Relaxed surfaces of Y2Pt7Al12 (P-6)

Miller indices refer to the conventional cell with roughly a = 9.9 Å, c = 4.1 Å. A slab's termination, or an adsorbate's site, needn't be the most stable one. Unless it was free, the lattice is the bulk crystal's, which may come from another functional.

A (10-10) slab with CH3 added as an adsorbate (24 Al, 1 C, 3 H, 14 Pt and 4 Y atoms), relaxed in RPBE with the first 20 atoms held:
46
Lattice="8.3633 0 0 0 10.0312 0 0 0 22.9628" pbc="T T F"
Pt 0 7.012 6.629
Pt 4.182 7.012 6.629
Al 2.091 8.683 6.588
Al 6.272 8.683 6.588
Al 2.091 1.458 7.004
Al 6.272 1.458 7.004
Al 0 4.538 7.124
Al 4.182 4.538 7.124
Pt 0 10.027 7.447
Pt 4.182 10.027 7.447
Al 2.091 6.147 7.914
Al 6.272 6.147 7.914
Pt 2.091 3.642 8.28
Pt 6.272 3.642 8.28
Al 0 2.234 8.735
Al 4.182 2.234 8.735
Al 0 7.873 8.867
Al 4.182 7.873 8.867
Al 2.091 9.791 9.383
Al 6.272 9.791 9.383
Pt 2.089 7.338 10.261
Pt 6.274 7.338 10.261
Y 4.181 4.997 10.452
Y 0 4.981 10.564
Al 2.092 2.416 10.65
Al 6.27 2.416 10.65
Pt 0 0.76 10.823
Pt 4.181 0.75 10.826
Al 4.182 8.238 11.489
Al 0 8.263 11.465
Al 4.181 2.457 12.738
Pt 2.087 3.954 12.706
Pt 6.276 3.954 12.706
Al 0 2.456 12.758
Al 2.058 6.566 12.78
Al 6.305 6.566 12.779
Y 2.093 9.955 12.986
Y 6.27 9.956 12.985
Al 4.181 5.013 13.788
Pt 4.181 7.527 13.794
Pt -0.001 7.621 13.769
Al 8.362 4.993 14.136
C 8.361 4.63 16.105
H 0.041 3.549 16.302
H 7.447 5.027 16.572
H 0.865 5.102 16.589

A (10-10) slab (24 Al, 14 Pt and 4 Y atoms), relaxed in RPBE with the first 20 atoms held:
42
Lattice="8.3633 0 0 0 10.0312 0 0 0 22.9628" pbc="T T F"
Pt 0 7.012 6.629
Pt 4.182 7.012 6.629
Al 2.091 8.683 6.588
Al 6.272 8.683 6.588
Al 2.091 1.458 7.004
Al 6.272 1.458 7.004
Al 0 4.538 7.124
Al 4.182 4.538 7.124
Pt 0 10.027 7.447
Pt 4.182 10.027 7.447
Al 2.091 6.147 7.914
Al 6.272 6.147 7.914
Pt 2.091 3.642 8.28
Pt 6.272 3.642 8.28
Al 0 2.234 8.735
Al 4.182 2.234 8.735
Al 0 7.873 8.867
Al 4.182 7.873 8.867
Al 2.091 9.791 9.383
Al 6.272 9.791 9.383
Pt 2.091 7.347 10.26
Pt 6.272 7.347 10.26
Y 0 4.984 10.458
Y 4.181 4.985 10.456
Al 2.09 2.417 10.656
Al 6.273 2.417 10.656
Pt 0 0.754 10.826
Pt 4.181 0.754 10.828
Al 0 8.248 11.486
Al 4.182 8.249 11.487
Al 4.181 2.448 12.745
Pt 2.09 3.935 12.728
Pt 6.273 3.935 12.728
Al 0 2.446 12.751
Al 2.09 6.572 12.763
Al 6.272 6.572 12.763
Y 2.089 9.946 12.978
Y 6.274 9.946 12.978
Al 4.181 5.004 13.784
Al 8.362 5.005 13.784
Pt -0.001 7.532 13.795
Pt 4.181 7.53 13.794

A (10-10) slab (24 Al, 14 Pt and 4 Y atoms), relaxed in RPBE with the first 22 atoms held:
42
Lattice="8.3633 0 0 0 10.0312 0 0 0 22.9628" pbc="T T F"
Pt 0 7.427 6.576
Pt 4.182 7.427 6.576
Al 0 4.914 6.718
Al 4.182 4.914 6.718
Y 2.091 9.961 7.468
Y 6.272 9.961 7.468
Al 2.091 6.518 7.665
Al 6.272 6.518 7.665
Al 0 2.382 7.788
Al 4.182 2.382 7.788
Pt 2.091 3.885 7.792
Pt 6.272 3.885 7.792
Al 0 8.212 8.839
Al 4.182 8.212 8.839
Pt 0 0.635 9.715
Pt 4.182 0.635 9.715
Al 2.091 2.296 9.82
Al 6.272 2.296 9.82
Y 0 5.016 10.034
Y 4.182 5.016 10.034
Pt 2.091 7.387 10.166
Pt 6.272 7.387 10.166
Al 2.091 9.801 11.035
Al 6.272 9.801 11.036
Al 0 7.966 11.532
Al 4.182 7.966 11.532
Al -0.001 2.146 11.806
Al 4.182 2.146 11.806
Pt 2.091 3.598 12.183
Pt 6.272 3.599 12.182
Al 2.091 6.121 12.501
Al 6.272 6.121 12.5
Pt 0 9.993 13.091
Pt 4.182 9.993 13.091
Al 0 4.519 13.313
Al 4.182 4.519 13.313
Al 2.091 1.414 13.496
Al 6.272 1.413 13.498
Pt 0.001 6.997 13.759
Pt 4.181 6.997 13.759
Al 2.091 8.638 13.846
Al 6.272 8.639 13.848
